Relaxed surfaces of Ra5Te3Sb4 (C2/m)

Miller indices refer to the conventional cell with roughly a = 41.1 Å, b = 5.0 Å, c = 5.1 Å, beta = 93.4°. A slab's termination, or an adsorbate's site, needn't be the most stable one. Unless it was free, the lattice is the bulk crystal's, which may come from another functional.

A (100) slab with Ra3Te3 beyond the crystal's formula (8 Ra, 4 Sb and 6 Te atoms), relaxed in r2SCAN+rVV10:
18
Lattice="5.1531 0 0 0 5.0421 0 0 0 43.5401" pbc="T T F"
Te 3.64 0 7.975
Ra 1.07 2.521 8.028
Ra 3.645 0 11.569
Te 1.068 2.521 11.561
Ra 1.064 2.521 15.137
Te 3.639 0 15.195
Sb 0.978 2.521 18.618
Ra 3.584 0 18.865
Sb 1.432 2.521 21.326
Sb 5.1 0 22.214
Ra 2.947 2.521 24.675
Sb 0.4 0 24.922
Te 2.892 2.521 28.345
Ra 0.315 0 28.403
Te 0.311 0 31.979
Ra 2.886 2.521 31.971
Ra 0.308 0 35.512
Te 2.892 2.521 35.565

A (100) slab with RaTe beyond the crystal's formula (6 Ra, 4 Sb and 4 Te atoms), relaxed in r2SCAN+rVV10:
14
Lattice="5.1531 0 0 0 5.0421 0 0 0 36.3062" pbc="T T F"
Te 2.577 2.521 7.941
Ra 0.002 0 8.04
Ra 2.573 2.521 11.5
Te 5.15 0 11.577
Sb 2.497 2.521 14.995
Ra 5.102 0 15.255
Sb 2.942 2.521 17.706
Sb 1.456 0 18.6
Ra 4.449 2.521 21.051
Sb 1.901 0 21.311
Te 4.402 2.521 24.729
Ra 1.825 0 24.806
Ra 4.397 2.521 28.267
Te 1.821 0 28.365

A (100) slab (10 Ra, 8 Sb and 6 Te atoms), relaxed in r2SCAN+rVV10:
24
Lattice="7.2095 0 0 -0.157 7.2078 0 0 0 35.4302" pbc="T T F"
Sb 4.014 1.529 8.025
Sb 1.927 6.76 8.024
Ra 1.175 2.369 10.502
Ra 4.771 5.91 10.496
Sb 4.766 2.29 10.559
Sb 1.181 5.987 10.555
Ra 4.776 2.298 14.125
Te 1.164 2.376 14.106
Te 4.795 5.897 14.102
Ra 1.182 5.975 14.124
Ra 1.197 2.33 17.713
Te 4.797 2.33 17.717
Te 1.176 5.934 17.716
Ra 4.776 5.934 17.71
Te 1.179 2.283 21.323
Ra 4.788 2.362 21.305
Ra 1.2 5.892 21.305
Te 4.809 5.971 21.321
Ra 1.196 2.282 24.922
Sb 4.784 2.374 24.891
Sb 1.219 5.87 24.888
Ra 4.805 5.963 24.92
Sb 3.989 3.155 27.407
Sb 2.014 5.093 27.406

A (100) slab with Sb2 beyond the crystal's formula (10 Ra, 10 Sb and 6 Te atoms), relaxed in r2SCAN+rVV10:
26
Lattice="7.2095 0 0 -0.157 7.2078 0 0 0 37.1822" pbc="T T F"
Sb 0.62 6.448 7.706
Sb 2.512 1.014 8.895
Sb 6.093 4.674 8.895
Ra 6.211 0.977 11.121
Ra 2.391 4.715 11.128
Sb 2.585 1.091 11.615
Sb 6.018 4.6 11.615
Te 6.143 1.044 14.924
Te 2.447 4.66 14.92
Ra 2.533 1.053 15.053
Ra 6.055 4.653 15.053
Te 2.526 1.056 18.591
Ra 6.13 1.056 18.591
Ra 2.447 4.66 18.591
Te 6.052 4.66 18.591
Ra 2.518 1.059 22.129
Ra 6.048 4.667 22.129
Te 6.118 1.068 22.259
Te 2.447 4.66 22.262
Sb 2.466 1.021 25.567
Sb 6.085 4.72 25.567
Ra 6.049 1.135 26.061
Ra 2.503 4.605 26.054
Sb 2.539 1.098 28.287
Sb 6.01 4.645 28.287
Sb 4.274 2.872 29.477

A (100) slab with Ra4Sb4Te2 beyond the crystal's formula (9 Ra, 8 Sb and 5 Te atoms), relaxed in r2SCAN+rVV10:
22
Lattice="5.1531 0 0 0 5.0421 0 0 0 49.5628" pbc="T T F"
Ra 1.831 0 8.006
Te 4.405 2.521 8.001
Sb 1.731 0 11.441
Ra 4.338 2.521 11.645
Sb 2.184 0 14.147
Sb 0.698 2.521 15.025
Ra 3.701 0 17.496
Sb 1.152 2.521 17.735
Te 3.648 0 21.166
Ra 1.07 2.521 21.216
Ra 3.643 0 24.781
Te 1.067 2.521 24.781
Ra 1.063 2.521 28.347
Te 3.639 0 28.397
Sb 0.981 2.521 31.828
Ra 3.586 0 32.067
Sb 1.436 2.521 34.538
Sb 5.102 0 35.416
Ra 2.948 2.521 37.918
Sb 0.402 0 38.122
Ra 0.303 0 41.557
Te 2.881 2.521 41.562

A (100) slab with Ra2Sb4 beyond the crystal's formula (7 Ra, 8 Sb and 3 Te atoms), relaxed in r2SCAN+rVV10:
18
Lattice="5.1531 0 0 0 5.0421 0 0 0 42.604" pbc="T T F"
Sb 1.743 0 7.844
Ra 4.365 2.521 8.453
Sb 2.156 0 10.577
Sb 0.727 2.521 11.596
Ra 3.752 0 13.967
Sb 1.223 2.521 14.281
Te 3.663 0 17.673
Ra 1.083 2.521 17.744
Ra 3.643 0 21.302
Te 1.067 2.521 21.302
Te 3.624 0 24.931
Ra 1.05 2.521 24.86
Sb 0.91 2.521 28.323
Ra 3.535 0 28.637
Sb 1.407 2.521 31.008
Sb 5.131 0 32.027
Ra 2.922 2.521 34.151
Sb 0.39 0 34.76
